Relaxed structures from a DFT study of gaseous SbMe; name: methylantimony

They can include metastable forms and fragments. An ion may have rearranged or come apart. Learned potentials proposed many of the starting structures.

The neutral form of SbMe (1 C, 3 H and 1 Sb atoms, triplet), relaxed in ωB97X-D3(BJ):
5
pbc="F F F"
Sb -1.81 -0.404 0.589
C 0.192 0.043 -0.063
H 0.203 0.222 -1.139
H 0.854 -0.795 0.164
H 0.561 0.934 0.448

The cation of SbMe (1 C, 3 H and 1 Sb atoms, charge +1, doublet), relaxed in ωB97X-D3(BJ):
5
pbc="F F F"
Sb -1.743 -0.439 0.578
C 0.173 0.072 -0.071
H 0.204 0.229 -1.151
H 0.804 -0.798 0.171
H 0.562 0.935 0.473

The anion of SbMe (1 C, 3 H and 1 Sb atoms, charge -1, doublet), relaxed in ωB97X-D3(BJ):
5
pbc="F F F"
Sb 1.169 1.342 -0.904
C -0.136 -0.133 0.097
H 0.421 -1.072 0.184
H -0.411 0.192 1.103
H -1.042 -0.328 -0.481
